Relaxed surfaces of SnIr7 (Fm-3m)

Miller indices refer to the conventional cell with roughly a = 7.8 Å. A slab's termination, or an adsorbate's site, needn't be the most stable one. Unless it was free, the lattice is the bulk crystal's, which may come from another functional.

A (111) slab (14 Ir and 2 Sn atoms), relaxed in r2SCAN with the first 8 atoms held:
16
Lattice="5.5096 0 0 -2.7548 4.7714 0 0 0 21.0678" pbc="T T F"
Ir 1.383 0.798 5.963
Ir 4.127 0.798 5.963
Ir 0 3.181 6.004
Ir 2.755 3.175 5.963
Sn 0 0 8.159
Ir 2.755 0 8.159
Ir -1.377 2.386 8.159
Ir 1.377 2.386 8.159
Ir 0 1.624 10.394
Ir 2.755 1.59 10.378
Ir -1.348 3.959 10.394
Ir 1.348 3.959 10.394
Ir 1.382 0.798 12.523
Ir 4.128 0.798 12.523
Ir 2.755 3.176 12.523
Sn 0 3.181 13.031

A (111) slab (14 Ir and 2 Sn atoms), relaxed in r2SCAN with the first 8 atoms held:
16
Lattice="5.5096 0 0 -2.7548 4.7714 0 0 0 21.0678" pbc="T T F"
Sn 0 3.181 5.535
Ir 1.383 0.798 6.023
Ir 4.127 0.798 6.023
Ir 2.755 3.175 6.023
Ir 0 1.59 8.159
Ir 2.755 1.59 8.159
Ir -1.377 3.976 8.159
Ir 1.377 3.976 8.159
Sn 0 0 10.389
Ir 2.755 0.002 10.388
Ir 1.379 2.385 10.388
Ir 4.131 2.385 10.388
Ir 0 3.181 12.545
Ir 1.382 0.798 12.586
Ir 4.127 0.798 12.586
Ir 2.755 3.175 12.586

A (111) slab with H2O added as an adsorbate (2 H, 42 Ir, 1 O and 6 Sn atoms), relaxed in r2SCAN with the first 24 atoms held:
51
Lattice="0 9.5429 0 -8.2644 4.7714 0 0 0 21.0678" pbc="T T F"
Sn -5.51 3.181 5.535
Sn 0 3.181 5.535
Sn -2.755 7.952 5.535
Ir -1.383 0.798 6.023
Ir -2.755 3.175 6.023
Ir -6.882 5.57 6.023
Ir -4.137 5.57 6.023
Ir -1.372 5.57 6.023
Ir -5.51 7.946 6.023
Ir 0 7.946 6.023
Ir -6.892 10.341 6.023
Ir -4.127 10.341 6.023
Ir -2.755 1.59 8.159
Ir 0 1.59 8.159
Ir -6.887 3.976 8.159
Ir -4.132 3.976 8.159
Ir -1.377 3.976 8.159
Ir -5.51 6.362 8.159
Ir -2.755 6.362 8.159
Ir 0 6.362 8.159
Ir -6.887 8.748 8.159
Ir -4.132 8.748 8.159
Ir -1.377 8.748 8.159
Ir -5.51 11.133 8.159
Sn 0 0.003 10.383
Ir -1.371 2.388 10.409
Ir -5.506 4.775 10.384
Sn -2.751 4.769 10.385
Ir 0 4.759 10.412
Ir -6.893 7.16 10.41
Ir -4.134 7.152 10.387
Ir -1.373 7.155 10.389
Sn -5.513 9.54 10.385
Ir -2.758 9.546 10.384
Ir -6.89 11.927 10.389
Ir -4.13 11.924 10.387
Ir -5.508 3.183 12.541
Ir -2.756 7.955 12.541
Ir -2.781 3.183 12.587
Ir 0 3.193 12.59
Ir -6.875 5.542 12.585
Ir -4.137 5.57 12.585
Ir -1.385 5.588 12.583
Ir -5.483 7.954 12.587
Ir 0 7.953 12.584
Ir -4.127 10.342 12.584
Ir -1.389 10.313 12.586
Ir -6.878 10.36 12.583
O -0.003 3.143 14.887
H -0.777 2.594 15.075
H -7.501 7.358 15.085

A (111) slab with H2O added as an adsorbate (2 H, 42 Ir, 1 O and 6 Sn atoms), relaxed in r2SCAN with the first 24 atoms held:
51
Lattice="0 9.5429 0 -8.2644 4.7714 0 0 0 21.0678" pbc="T T F"
Ir -1.383 0.798 5.963
Ir -5.51 3.181 6.004
Ir -2.755 3.175 5.963
Ir 0 3.181 6.004
Ir -6.882 5.57 5.963
Ir -4.137 5.57 5.963
Ir -1.372 5.57 5.963
Ir -5.51 7.946 5.963
Ir 0 7.946 5.963
Ir -2.755 7.952 6.004
Ir -6.892 10.341 5.963
Ir -4.127 10.341 5.963
Sn 0 0 8.159
Ir -4.132 2.386 8.159
Ir -1.377 2.386 8.159
Ir -5.51 4.771 8.159
Sn -2.755 4.771 8.159
Ir 0 4.771 8.159
Ir -6.887 7.157 8.159
Ir -4.132 7.157 8.159
Ir -1.377 7.157 8.159
Sn -5.51 9.543 8.159
Ir -2.755 9.543 8.159
Ir -6.887 11.929 8.159
Ir -2.755 1.59 10.385
Ir 0 1.626 10.391
Ir -4.16 3.961 10.397
Ir -1.346 3.958 10.392
Ir -5.509 6.362 10.384
Ir -2.756 6.394 10.397
Ir 0.001 6.362 10.384
Ir -6.919 8.729 10.392
Ir -4.103 8.734 10.394
Ir -1.404 8.731 10.398
Ir -5.507 11.165 10.395
Ir -6.86 13.501 10.395
Ir -1.371 0.812 12.525
Ir -2.738 3.178 12.525
Ir -6.893 5.587 12.526
Ir -4.138 5.571 12.529
Ir -1.364 5.552 12.525
Ir -5.523 7.948 12.525
Ir -6.899 10.326 12.526
Ir -4.127 10.341 12.529
Ir -8.262 12.717 12.529
Sn -5.509 3.182 13.003
Sn -2.752 7.952 13.003
Sn 0 3.181 13.112
O -7.721 8.098 15.649
H -6.967 7.496 15.695
H -7.329 8.98 15.672

A (111) slab with H2O added as an adsorbate (2 H, 42 Ir, 1 O and 6 Sn atoms), relaxed in r2SCAN with the first 24 atoms held:
51
Lattice="0 9.5429 0 -8.2644 4.7714 0 0 0 21.0678" pbc="T T F"
Ir -1.383 0.798 5.963
Ir -5.51 3.181 6.004
Ir -2.755 3.175 5.963
Ir 0 3.181 6.004
Ir -6.882 5.57 5.963
Ir -4.137 5.57 5.963
Ir -1.372 5.57 5.963
Ir -5.51 7.946 5.963
Ir 0 7.946 5.963
Ir -2.755 7.952 6.004
Ir -6.892 10.341 5.963
Ir -4.127 10.341 5.963
Sn 0 0 8.159
Ir -4.132 2.386 8.159
Ir -1.377 2.386 8.159
Ir -5.51 4.771 8.159
Sn -2.755 4.771 8.159
Ir 0 4.771 8.159
Ir -6.887 7.157 8.159
Ir -4.132 7.157 8.159
Ir -1.377 7.157 8.159
Sn -5.51 9.543 8.159
Ir -2.755 9.543 8.159
Ir -6.887 11.929 8.159
Ir -2.752 1.59 10.376
Ir -0.003 1.625 10.387
Ir -6.859 3.963 10.392
Ir -4.158 3.969 10.417
Ir -1.351 3.96 10.394
Ir -5.508 6.359 10.398
Ir -2.759 6.391 10.413
Ir -6.918 8.733 10.385
Ir -4.105 8.73 10.393
Ir -1.404 8.732 10.389
Ir -8.263 11.132 10.377
Ir -5.508 11.163 10.389
Ir -1.378 0.812 12.523
Ir -2.734 3.167 12.531
Ir -6.899 5.57 12.528
Ir -1.352 5.553 12.524
Ir 0 7.95 12.525
Ir -5.526 7.965 12.52
Ir -6.905 10.327 12.523
Ir -4.123 10.329 12.526
Ir -4.146 5.59 12.57
Sn -5.515 12.687 12.942
Sn -8.261 7.945 13.038
Sn -2.729 7.969 12.974
O -4.091 5.648 14.959
H -3.668 4.802 15.161
H -5.026 5.552 15.186

A (111) slab with NH3 added as an adsorbate (3 H, 42 Ir, 1 N and 6 Sn atoms), relaxed in r2SCAN with the first 24 atoms held:
52
Lattice="0 9.5429 0 -8.2644 4.7714 0 0 0 21.0678" pbc="T T F"
Sn -5.51 3.181 5.535
Sn 0 3.181 5.535
Sn -2.755 7.952 5.535
Ir -1.383 0.798 6.023
Ir -2.755 3.175 6.023
Ir -6.882 5.57 6.023
Ir -4.137 5.57 6.023
Ir -1.372 5.57 6.023
Ir -5.51 7.946 6.023
Ir 0 7.946 6.023
Ir -6.892 10.341 6.023
Ir -4.127 10.341 6.023
Ir -2.755 1.59 8.159
Ir 0 1.59 8.159
Ir -6.887 3.976 8.159
Ir -4.132 3.976 8.159
Ir -1.377 3.976 8.159
Ir -5.51 6.362 8.159
Ir -2.755 6.362 8.159
Ir 0 6.362 8.159
Ir -6.887 8.748 8.159
Ir -4.132 8.748 8.159
Ir -1.377 8.748 8.159
Ir -5.51 11.133 8.159
Sn 0 0.005 10.38
Ir -1.367 2.392 10.414
Ir -5.507 4.778 10.389
Sn -2.75 4.769 10.38
Ir 0 4.758 10.414
Ir -6.898 7.164 10.415
Ir -4.137 7.152 10.389
Ir -1.371 7.156 10.39
Sn -5.514 9.54 10.38
Ir -2.757 9.549 10.389
Ir -6.894 11.927 10.389
Ir -4.128 11.924 10.389
Ir -5.51 3.181 12.541
Ir -2.755 7.953 12.541
Ir -2.788 3.187 12.582
Ir -6.877 5.535 12.582
Ir -4.132 5.568 12.583
Ir -1.399 5.591 12.584
Ir -8.263 7.954 12.62
Ir -5.477 7.958 12.584
Ir 0 7.953 12.583
Ir -4.131 10.339 12.583
Ir -1.388 10.307 12.584
Ir -6.865 10.364 12.583
N -8.252 7.975 14.778
H -0.798 2.706 15.131
H -0.013 4.16 15.116
H -7.411 7.525 15.123

A (111) slab with NH3 added as an adsorbate (3 H, 42 Ir, 1 N and 6 Sn atoms), relaxed in r2SCAN with the first 24 atoms held:
52
Lattice="0 9.5429 0 -8.2644 4.7714 0 0 0 21.0678" pbc="T T F"
Ir -1.383 0.798 5.963
Ir -5.51 3.181 6.004
Ir -2.755 3.175 5.963
Ir 0 3.181 6.004
Ir -6.882 5.57 5.963
Ir -4.137 5.57 5.963
Ir -1.372 5.57 5.963
Ir -5.51 7.946 5.963
Ir 0 7.946 5.963
Ir -2.755 7.952 6.004
Ir -6.892 10.341 5.963
Ir -4.127 10.341 5.963
Sn 0 0 8.159
Ir -4.132 2.386 8.159
Ir -1.377 2.386 8.159
Ir -5.51 4.771 8.159
Sn -2.755 4.771 8.159
Ir 0 4.771 8.159
Ir -6.887 7.157 8.159
Ir -4.132 7.157 8.159
Ir -1.377 7.157 8.159
Sn -5.51 9.543 8.159
Ir -2.755 9.543 8.159
Ir -6.887 11.929 8.159
Ir -2.752 1.591 10.377
Ir 0 1.623 10.394
Ir -4.156 3.968 10.385
Ir -1.346 3.959 10.388
Ir -5.511 6.362 10.376
Ir -2.748 6.394 10.392
Ir 0 6.372 10.409
Ir -6.918 8.73 10.387
Ir -4.107 8.739 10.385
Ir -1.394 8.73 10.421
Ir -5.515 11.166 10.391
Ir -6.87 13.502 10.42
Ir -1.376 0.837 12.527
Ir -2.733 3.173 12.52
Ir -1.38 5.535 12.525
Ir -6.887 5.61 12.528
Ir -4.129 5.574 12.528
Ir -5.532 7.945 12.52
Ir -6.883 10.305 12.523
Ir -4.136 10.347 12.528
Ir -0.002 7.921 12.627
Sn -5.471 3.198 12.911
Sn -2.797 7.969 12.908
Sn -0.001 3.185 13.053
N -8.242 12.705 14.824
H -0.89 8.137 15.216
H -7.94 11.797 15.164
H -7.6 13.421 15.15
